Relaxed structures: Fm-3m SrF2(110) on I-42d CuGaSe2(101)

3 cells of SrF2(110) on 2 of CuGaSe2(101), with [001] along [010]; the film is strained by +1.1% and −3.1% in the plane and +0.9% along its normal. The learned potential PET-MAD placed the film on the substrate, for up to three pairs of terminations. DFT then relaxed up to 6 Å on each side of the interface, with the rest of the substrate held and the rest of the film rigid, and the same atoms of each slab alone.

The interface (20 Cu, 54 F, 20 Ga, 40 Se and 27 Sr atoms), relaxed in r2SCAN+rVV10:
161
Lattice="5.5943 0 0 0 12.3769 0 0 0 56" pbc="T T F"
Se 4.212 5.305 6.601
Se 1.415 11.493 6.601
Se 1.314 2.914 7.612
Se 4.111 9.103 7.612
Ga 2.404 0.838 7.789
Ga 5.201 7.027 7.789
Ga 2.785 4.657 8.386
Ga 5.582 10.845 8.386
Se 4.281 0.423 9.165
Se 1.484 6.612 9.165
Cu 0.112 2.336 9.605
Cu 2.91 8.524 9.605
Se 4.198 4.105 10.302
Se 1.401 10.294 10.302
Cu 5.562 5.978 10.918
Cu 2.765 12.167 10.918
Se 1.393 1.666 11.536
Se 4.191 7.855 11.536
Ga 2.797 3.527 12.177
Ga 0 9.715 12.177
Se 1.377 5.39 12.801
Se 4.174 11.579 12.801
Ga 0 1.065 13.425
Ga 2.797 7.253 13.425
Se 4.196 2.938 14.068
Se 1.399 9.126 14.068
Cu 0 4.791 14.672
Cu 2.797 10.98 14.672
Se 1.42 0.466 15.296
Se 4.217 6.654 15.296
Cu 2.797 2.329 15.92
Cu 0 8.518 15.92
Se 1.399 4.183 16.524
Se 4.196 10.371 16.524
Ga 2.797 6.055 17.168
Ga 0 12.244 17.168
Se 4.174 1.73 17.791
Se 1.377 7.919 17.791
Ga 0 3.593 18.415
Ga 2.797 9.782 18.415
Se 4.196 5.466 19.058
Se 1.399 11.655 19.058
Cu 2.797 1.131 19.663
Cu 0 7.32 19.663
Se 1.42 2.994 20.286
Se 4.217 9.183 20.286
Cu 2.797 4.858 20.91
Cu 0 11.046 20.91
Se 4.196 0.523 21.515
Se 1.399 6.711 21.515
Ga 0 2.396 22.158
Ga 2.797 8.584 22.158
Se 4.174 4.259 22.782
Se 1.377 10.447 22.782
Ga 0 6.122 23.405
Ga 2.797 12.31 23.405
Se 1.399 1.806 24.048
Se 4.196 7.995 24.048
Cu 2.797 3.66 24.653
Cu 0 9.848 24.653
Se 1.42 5.523 25.277
Se 4.217 11.711 25.277
Cu 5.589 1.186 25.878
Cu 2.805 7.383 25.917
Se 4.233 3.068 26.45
Se 1.391 9.232 26.515
Ga 0.005 4.94 27.148
Ga 2.815 11.062 27.162
Se 1.417 0.604 27.696
Se 4.224 6.832 27.777
Ga 2.874 2.445 28.343
Ga 0.107 8.673 28.505
Se 1.498 4.364 28.994
Se 4.223 10.565 29.093
Cu 5.256 0.378 29.191
Cu 2.519 6.533 29.315
Cu 0.012 2.886 29.843
Se 3.776 1.738 30.421
Se 1.195 8.009 30.484
Cu 2.795 9.654 30.695
F 3.254 9.958 32.629
F 0.508 1.676 32.93
F 3.334 5.784 32.944
F 0.425 5.755 33.019
Sr 4.715 7.782 33.007
Sr 4.684 3.734 33.09
F 0.334 9.937 33.068
Sr 4.721 12.033 33.05
F 3.442 1.663 33.271
Sr 1.89 5.795 34.949
F 3.286 7.907 34.949
Sr 1.861 1.672 35.011
F 0.479 7.841 35.01
Sr 1.852 9.909 34.957
F 3.286 11.883 34.988
F 0.485 11.997 35.035
F 0.484 3.722 35.052
F 3.27 3.767 35.059
F 0.474 9.915 37.037
F 0.452 1.661 37.083
F 3.267 1.651 37.06
Sr 4.665 3.737 37.083
F 0.475 5.798 37.053
F 3.27 5.818 37.055
Sr 4.667 7.854 37.063
F 3.258 9.903 37.055
Sr 4.658 11.97 37.073
Sr 1.866 1.665 39.114
F 0.467 3.728 39.114
F 3.264 3.728 39.114
Sr 1.866 5.791 39.114
F 0.467 7.854 39.114
F 3.264 7.854 39.114
Sr 1.866 9.916 39.114
F 0.467 11.979 39.114
F 3.264 11.979 39.114
F 0.467 1.665 41.174
F 3.264 1.665 41.174
Sr 4.663 3.728 41.174
F 0.467 5.791 41.174
F 3.264 5.791 41.174
Sr 4.663 7.854 41.174
F 0.467 9.916 41.174
F 3.264 9.916 41.174
Sr 4.663 11.979 41.174
Sr 1.866 1.665 43.234
F 0.467 3.728 43.234
F 3.264 3.728 43.234
Sr 1.866 5.791 43.234
F 0.467 7.854 43.234
F 3.264 7.854 43.234
Sr 1.866 9.916 43.234
F 0.467 11.979 43.234
F 3.264 11.979 43.234
F 0.472 1.664 45.306
F 3.263 1.664 45.307
Sr 4.663 3.729 45.275
F 0.472 5.79 45.306
F 3.263 5.789 45.307
Sr 4.663 7.854 45.275
F 0.472 9.915 45.306
F 3.263 9.915 45.307
Sr 4.663 11.98 45.275
F 0.469 3.725 47.333
F 3.261 3.726 47.333
F 0.469 7.851 47.333
F 3.261 7.851 47.333
F 0.469 11.976 47.333
F 3.261 11.977 47.333
Sr 1.865 1.662 47.406
Sr 1.865 5.788 47.406
Sr 1.865 9.913 47.406
Sr 4.662 3.723 49.269
Sr 4.662 7.849 49.269
Sr 4.662 11.975 49.269
F 0.4 1.661 49.391
F 3.335 1.661 49.39
F 0.4 5.787 49.391
F 3.335 5.786 49.39
F 0.4 9.912 49.391
F 3.335 9.912 49.39

The strained slab of Fm-3m SrF2(110) alone (54 F and 27 Sr atoms), relaxed in r2SCAN+rVV10:
81
Lattice="5.5943 0 0 0 12.3769 0 0 0 30.24" pbc="T T F"
F 0.403 1.664 6.9
F 3.338 1.659 6.905
F 0.402 5.789 6.901
F 3.337 5.787 6.905
F 0.401 9.916 6.905
F 3.337 9.915 6.906
Sr 4.665 3.726 7.026
Sr 4.665 7.851 7.027
Sr 4.663 11.978 7.027
Sr 1.867 1.665 8.885
Sr 1.868 5.79 8.886
Sr 1.867 9.917 8.887
F 0.471 3.729 8.962
F 3.262 3.727 8.96
F 0.472 7.852 8.962
F 3.263 7.854 8.963
F 0.47 11.98 8.962
F 3.262 11.979 8.963
F 0.467 1.667 10.994
F 3.26 1.666 10.991
Sr 4.664 3.728 11.022
F 0.47 5.791 10.994
F 3.261 5.79 10.992
Sr 4.664 7.853 11.022
F 0.47 9.918 10.992
F 3.264 9.917 10.993
Sr 4.663 11.98 11.022
Sr 1.865 1.667 13.063
F 0.467 3.729 13.063
F 3.264 3.729 13.063
Sr 1.865 5.792 13.063
F 0.467 7.855 13.063
F 3.264 7.855 13.063
Sr 1.865 9.918 13.063
F 0.467 11.981 13.063
F 3.264 11.981 13.063
F 0.467 1.667 15.123
F 3.264 1.667 15.123
Sr 4.662 3.729 15.123
F 0.467 5.792 15.123
F 3.264 5.792 15.123
Sr 4.662 7.855 15.123
F 0.467 9.918 15.123
F 3.264 9.918 15.123
Sr 4.662 11.981 15.123
Sr 1.865 1.667 17.183
F 0.467 3.729 17.183
F 3.264 3.729 17.183
Sr 1.865 5.792 17.183
F 0.467 7.855 17.183
F 3.264 7.855 17.183
Sr 1.865 9.918 17.183
F 0.467 11.981 17.183
F 3.264 11.981 17.183
Sr 4.663 3.73 19.224
Sr 4.663 7.856 19.224
Sr 4.663 11.982 19.224
F 0.472 1.666 19.255
F 3.263 1.665 19.256
F 0.472 5.791 19.255
F 3.263 5.791 19.256
F 0.472 9.917 19.255
F 3.263 9.917 19.256
F 0.468 3.726 21.282
F 3.26 3.727 21.282
F 0.468 7.852 21.282
F 3.26 7.853 21.282
F 0.468 11.978 21.282
F 3.26 11.979 21.282
Sr 1.865 1.664 21.355
Sr 1.865 5.789 21.355
Sr 1.865 9.915 21.355
Sr 4.662 3.725 23.218
Sr 4.662 7.851 23.218
Sr 4.662 11.976 23.218
F 0.4 1.663 23.34
F 3.335 1.662 23.339
F 0.4 5.788 23.34
F 3.335 5.788 23.339
F 0.4 9.914 23.34
F 3.335 9.914 23.339

The interface (20 Cu, 54 F, 20 Ga, 40 Se and 27 Sr atoms), relaxed in r2SCAN+rVV10:
161
Lattice="5.5943 0 0 0 12.3769 0 0 0 56" pbc="T T F"
Se 3.815 1.667 6.584
Se 1.018 7.855 6.584
Cu 5.514 0.382 7.274
Cu 2.717 6.571 7.274
Cu 5.272 2.949 7.87
Cu 2.475 9.137 7.87
Se 4.3 5.226 8.167
Se 1.503 11.415 8.167
Ga 2.882 1.01 8.676
Ga 0.085 7.199 8.676
Se 1.42 2.841 9.421
Se 4.217 9.029 9.421
Ga 2.802 4.752 10.017
Ga 0.004 10.941 10.017
Se 4.192 0.419 10.656
Se 1.395 6.607 10.656
Cu 5.589 2.265 11.259
Cu 2.792 8.454 11.259
Se 4.217 4.126 11.883
Se 1.42 10.314 11.883
Cu 0 5.989 12.506
Cu 2.797 12.177 12.506
Se 1.399 1.654 13.111
Se 4.196 7.842 13.111
Ga 2.797 3.527 13.754
Ga 0 9.715 13.754
Se 1.377 5.39 14.378
Se 4.174 11.579 14.378
Ga 0 1.065 15.002
Ga 2.797 7.253 15.002
Se 4.196 2.938 15.645
Se 1.399 9.126 15.645
Cu 0 4.791 16.249
Cu 2.797 10.98 16.249
Se 1.42 0.466 16.873
Se 4.217 6.654 16.873
Cu 2.797 2.329 17.497
Cu 0 8.518 17.497
Se 1.399 4.183 18.101
Se 4.196 10.371 18.101
Ga 2.797 6.055 18.744
Ga 0 12.244 18.744
Se 4.174 1.73 19.368
Se 1.377 7.919 19.368
Ga 0 3.593 19.992
Ga 2.797 9.782 19.992
Se 4.196 5.466 20.635
Se 1.399 11.655 20.635
Cu 2.797 1.131 21.239
Cu 0 7.32 21.239
Se 1.42 2.994 21.863
Se 4.217 9.183 21.863
Cu 2.797 4.858 22.487
Cu 0 11.046 22.487
Se 4.196 0.523 23.091
Se 1.399 6.711 23.091
Ga 0 2.396 23.734
Ga 2.797 8.584 23.734
Se 4.174 4.259 24.358
Se 1.377 10.447 24.358
Ga 0 6.122 24.982
Ga 2.797 12.31 24.982
Se 1.385 1.79 25.648
Se 4.191 7.973 25.62
Cu 5.548 9.856 26.232
Cu 2.821 3.627 26.251
Se 1.411 5.488 26.85
Se 4.196 11.739 26.851
Cu 2.914 7.241 27.538
Cu 0.047 1.171 27.566
Se 1.54 9.196 27.892
Se 4.189 3.011 28.124
Ga 2.697 11.212 28.698
Ga 0.033 4.883 28.76
Ga 5.214 8.752 29.127
Se 1.267 0.549 29.54
Se 4.165 6.69 29.501
Ga 2.61 2.503 29.915
Se 4.18 10.411 30.367
Se 1.425 4.422 30.627
F 3.54 2.142 31.497
Sr 4.564 0.125 32.949
Sr 4.532 4.473 32.907
F 0.207 6.494 32.978
F 0.269 10.49 33.018
F 3.131 6.422 33.077
Sr 4.4 8.492 33.082
F 0.041 2.289 33.196
F 3.175 10.588 33.244
F 3.027 4.191 34.841
F 3.048 0.449 34.866
Sr 1.616 6.421 34.949
F 0.194 4.409 35.023
Sr 1.61 10.536 35.012
F 0.224 0.193 35.061
Sr 1.499 2.307 35.09
F 0.207 8.476 35.069
F 2.992 8.466 35.072
F 2.97 6.381 37.047
Sr 4.356 0.231 37.062
F 0.14 2.302 37.081
F 2.949 2.305 37.086
Sr 4.357 4.37 37.056
F 0.176 6.409 37.068
Sr 4.381 8.475 37.086
F 0.165 10.551 37.087
F 2.98 10.579 37.067
F 0.166 0.233 39.121
F 2.963 0.233 39.121
Sr 1.564 2.296 39.121
F 0.166 4.359 39.121
F 2.963 4.359 39.121
Sr 1.564 6.421 39.121
F 0.166 8.484 39.121
F 2.963 8.484 39.121
Sr 1.564 10.547 39.121
Sr 4.361 0.233 41.182
F 0.166 2.296 41.182
F 2.963 2.296 41.182
Sr 4.361 4.359 41.182
F 0.166 6.421 41.182
F 2.963 6.421 41.182
Sr 4.361 8.484 41.182
F 0.166 10.547 41.182
F 2.963 10.547 41.182
F 0.166 0.233 43.242
F 2.963 0.233 43.242
Sr 1.564 2.296 43.242
F 0.166 4.359 43.242
F 2.963 4.359 43.242
Sr 1.564 6.421 43.242
F 0.166 8.484 43.242
F 2.963 8.484 43.242
Sr 1.564 10.547 43.242
Sr 4.362 0.234 45.283
F 0.171 2.295 45.314
F 2.962 2.294 45.314
Sr 4.362 4.359 45.283
F 0.171 6.42 45.314
F 2.962 6.42 45.314
Sr 4.362 8.485 45.283
F 0.171 10.546 45.314
F 2.962 10.546 45.314
F 0.167 0.23 47.341
F 2.959 0.231 47.341
F 0.167 4.355 47.341
F 2.959 4.356 47.341
F 0.167 8.481 47.341
F 2.959 8.482 47.341
Sr 1.564 2.293 47.414
Sr 1.564 6.418 47.414
Sr 1.564 10.544 47.414
Sr 4.361 0.228 49.277
Sr 4.361 4.354 49.277
Sr 4.361 8.479 49.277
F 0.098 2.292 49.399
F 3.034 2.291 49.398
F 0.098 6.417 49.399
F 3.034 6.417 49.398
F 0.098 10.543 49.399
F 3.034 10.543 49.398
